Relaxed point defects in GeGaNaO4 (R3)

Each is one defect in a periodic cell, named by the atoms that it adds and removes. Nearby atoms may have rearranged, and its site needn't be the most stable one. Unless it was free, the lattice is the bulk crystal's, which may come from another functional.

One interstitial H atom (Ga12Ge12HNa12O48, charge +1), loosely relaxed in r2SCAN:
85
Lattice="7.2447 -4.1827 6.5307 -7.2447 -4.1827 6.5307 0 -8.3655 -6.5307" pbc="T T T"
O 0.658 -10.674 -2.468
Na -1.601 -10.553 -2.45
O -2.295 -7.9 -2.513
O 1.641 -6.619 -2.524
Na 2.682 -8.623 -2.365
Na -1.126 -5.941 -2.42
Ga 1.327 -11.115 -0.803
Ga -3.023 -8.191 -0.839
Ga 1.679 -5.835 -0.838
O -0.084 -5.442 -0.458
O -2.489 -9.945 -0.43
O 2.478 -9.726 -0.415
O -2.317 -7.079 0.415
O 2.3 -6.967 0.449
O 0.006 -11.188 0.488
O 4.728 -8.409 0.748
Ga -4.386 -12.655 0.839
Ga 5.806 -9.882 0.82
Ge 2.971 -8.557 0.806
Ge -1.311 -5.673 0.782
O -2.336 -4.241 0.834
Ga -1.604 -2.564 0.803
Ge -1.647 -10.759 0.855
O -5.088 -11.009 1.146
O -2.505 -12.37 1.214
O 4.823 -11.39 1.185
O 0.189 -2.653 1.209
O 7.063 -9.658 2.111
O -4.726 -13.828 2.17
H -2.425 -12.481 2.299
Ge 4.269 -12.494 2.426
Na 1.137 -10.854 2.432
Ge -5.726 -9.994 2.43
O -1.652 -9.978 2.437
O 2.361 -8.976 2.414
Na -2.737 -7.979 2.423
Na 1.596 -6.167 2.421
O -0.654 -6.041 2.392
O 2.51 -12.591 2.509
O -4.906 -8.44 2.455
O 2.37 -4.076 2.498
Ge 1.39 -2.615 2.476
O -0.063 -13.972 2.796
O 4.804 -5.678 2.847
O -4.629 -5.59 2.846
O -2.268 -12.522 3.713
Ge -1.308 -14.034 4.023
O 4.826 -8.289 4.046
Ga -1.548 -10.814 4.09
Ga 3.008 -8.475 4.07
Ge 5.571 -6.692 4.065
Ga -1.353 -5.743 4.07
Ge -4.192 -4.416 4.079
O -2.44 -4.27 4.189
O 0.203 -11.136 4.474
O -2.336 -7.245 4.48
O 2.265 -6.841 4.451
O 2.572 -9.695 5.346
O -2.417 -9.958 5.415
O -0.104 -5.484 5.368
Na 1.545 -14.509 5.641
O -0.695 -14.252 5.658
Ge 1.437 -10.99 5.715
O -4.719 -8.385 5.723
Ge -2.965 -8.295 5.724
Na -6.158 -6.687 5.691
O 5.544 -5.948 5.675
Ge 1.592 -5.839 5.711
O -4.812 -4.853 5.697
Na 4.56 -3.924 5.68
O 2.394 -12.465 5.766
O 2.368 -4.258 5.79
O 0.724 -10.605 7.295
O -2.343 -7.81 7.315
O 1.654 -6.658 7.286
Na -1.048 -5.967 7.33
Na -1.553 -10.554 7.416
Na 2.676 -8.678 7.367
O 4.77 -5.783 8.608
Ga 1.352 -11.072 8.978
Ga -3.041 -8.164 8.995
Ga 1.735 -5.892 8.966
O 0.047 -11.053 10.243
O -2.442 -6.982 10.268
O 2.362 -7.012 10.271

One interstitial H atom (Ga12Ge12HNa12O48, charge -1), loosely relaxed in r2SCAN:
85
Lattice="7.2447 -4.1827 6.5307 -7.2447 -4.1827 6.5307 0 -8.3655 -6.5307" pbc="T T T"
Na 2.676 -8.825 -2.465
O -2.308 -7.838 -2.516
O 1.785 -6.683 -2.45
Na -1.482 -10.57 -2.442
O 0.847 -10.316 -2.433
Na -1.13 -5.882 -2.378
Ga -3.052 -8.192 -0.856
Ga 1.313 -10.995 -0.799
Ga 1.764 -5.916 -0.775
O -2.491 -9.907 -0.46
O -0.029 -5.64 -0.391
O 2.607 -9.756 -0.322
O -2.481 -6.982 0.386
O -0.024 -11.083 0.456
O 2.465 -6.966 0.54
O -2.464 -12.516 0.819
Ge -1.755 -10.909 0.796
Ga 5.916 -9.945 0.849
Ge -1.308 -5.729 0.814
O -2.162 -4.194 0.849
Ga -1.488 -2.472 0.804
Ga -4.29 -12.85 0.895
Ge 3.084 -8.583 0.887
O 4.843 -8.459 0.931
O 0.276 -2.108 1.077
O 4.869 -11.424 1.168
O -4.954 -11.148 1.271
O -2.473 -1.619 2.103
O 7.147 -9.828 2.185
Ge 4.297 -12.501 2.424
Na 1.094 -10.851 2.399
O -1.793 -10.129 2.396
Na -2.666 -8.037 2.414
O -0.77 -6.312 2.409
Na 1.528 -6.211 2.446
O 2.535 -12.548 2.478
Ge -5.624 -10.091 2.493
O 2.367 -8.981 2.467
O -4.893 -8.479 2.474
Ge 1.203 -2.772 2.489
O 2.361 -4.164 2.554
O 4.831 -5.614 2.834
O -4.765 -5.541 2.822
H -0.002 -3.831 2.806
O -0.063 -13.78 2.854
O -2.485 -4.243 4.033
Ge -1.281 -14.001 4.109
Ga -1.619 -10.884 4.076
Ga 2.968 -8.466 4.134
O 4.784 -8.264 4.09
Ge 5.528 -6.655 4.056
Ga -1.408 -5.721 4.05
Ge -4.241 -4.399 4.071
O -2.321 -12.572 4.152
O 0.187 -10.976 4.44
O -2.55 -7.118 4.48
O 2.232 -6.822 4.486
O -2.397 -9.874 5.371
O -0.188 -5.578 5.387
O 2.495 -9.628 5.454
Na -6.084 -6.646 5.637
O -0.569 -14.323 5.708
O 2.354 -12.46 5.686
Ge 1.389 -10.982 5.715
Ge -2.995 -8.251 5.73
O 5.426 -5.925 5.665
Ge 1.528 -5.805 5.723
O -4.875 -4.772 5.678
Na 4.47 -3.901 5.662
Na 1.685 -14.623 5.753
O -4.752 -8.414 5.788
O 2.265 -4.211 5.762
O 0.634 -10.764 7.304
O -2.322 -7.812 7.308
O 1.628 -6.599 7.312
Na -1.627 -10.517 7.39
Na 2.822 -8.562 7.412
Na -1.094 -5.921 7.417
O -4.569 -5.82 8.61
Ga 1.318 -11.125 8.988
Ga -3.097 -8.061 8.985
Ga 1.7 -5.822 8.997
O 0.007 -11.142 10.267
O -2.281 -7.038 10.281
O 2.324 -6.984 10.254

One interstitial H atom (Ga12Ge12HNa12O48, atomic moments summing to 0.5 μB), relaxed in r2SCAN:
85
Lattice="7.2447 -4.1827 6.5307 -7.2447 -4.1827 6.5307 0 -8.3655 -6.5307" pbc="T T T"
H 0.216 -8.258 -4.613
O 0.707 -10.625 -2.494
O -2.334 -7.792 -2.487
O 1.667 -6.609 -2.484
Na -1.567 -10.538 -2.415
Na 2.695 -8.628 -2.412
Na -1.112 -5.886 -2.397
Ga 1.348 -11.07 -0.811
Ga -3.02 -8.143 -0.8
Ga 1.705 -5.837 -0.799
O -2.415 -9.849 -0.426
O 2.534 -9.706 -0.428
O -0.072 -5.496 -0.42
O 0.043 -11.096 0.462
O -2.382 -7.002 0.476
O 2.379 -6.955 0.474
Ga -4.248 -12.644 0.824
O -2.43 -12.446 0.817
Ge -1.671 -10.856 0.809
Ga 5.858 -9.902 0.823
Ge 3.029 -8.562 0.814
O 4.786 -8.419 0.828
Ge -1.31 -5.642 0.823
O -2.306 -4.187 0.838
Ga -1.583 -2.507 0.821
O 4.779 -11.342 1.202
O -4.958 -10.991 1.213
O 0.212 -2.659 1.192
O -4.659 -13.854 2.118
O 7.108 -9.704 2.129
O -2.405 -1.532 2.119
Na 1.089 -10.823 2.43
O -1.684 -10.099 2.419
O 2.374 -8.968 2.417
Na -2.696 -8.078 2.423
Na 1.614 -6.17 2.427
O -0.633 -6 2.426
Ge 1.427 -2.599 2.449
O 2.507 -12.55 2.503
Ge 4.265 -12.445 2.457
Ge -5.674 -9.996 2.464
O -4.899 -8.415 2.501
O 2.385 -4.077 2.487
O -0.076 -13.861 2.843
O 4.795 -5.684 2.839
O -4.72 -5.517 2.849
Ge -1.315 -14.018 4.081
O -2.316 -12.567 4.095
Ga -1.585 -10.889 4.088
Ga 2.988 -8.472 4.087
O 4.805 -8.264 4.1
Ge 5.557 -6.671 4.079
Ga -1.383 -5.716 4.091
Ge -4.22 -4.367 4.083
O -2.462 -4.237 4.094
O 0.204 -11.055 4.476
O -2.43 -7.182 4.459
O 2.223 -6.845 4.467
O -2.412 -9.914 5.381
O 2.563 -9.671 5.386
O -0.143 -5.504 5.403
Na 1.606 -14.537 5.699
O -0.644 -14.383 5.688
Ge 1.423 -10.973 5.726
Ge -2.968 -8.272 5.716
Na -6.136 -6.639 5.68
O 5.533 -5.906 5.684
Ge 1.563 -5.821 5.722
O -4.878 -4.763 5.687
O 2.351 -4.246 5.745
Na 4.547 -3.882 5.694
O 2.389 -12.447 5.78
O -4.727 -8.369 5.765
O 0.696 -10.627 7.311
O -2.318 -7.812 7.305
O 1.668 -6.611 7.309
Na -1.576 -10.541 7.385
Na 2.71 -8.631 7.385
Na -1.113 -5.889 7.397
Ga 1.339 -11.06 8.994
Ga -3.024 -8.153 8.985
Ga 1.699 -5.834 8.991
O 0.028 -11.088 10.263
O -2.37 -7.025 10.263
O 2.379 -6.943 10.271
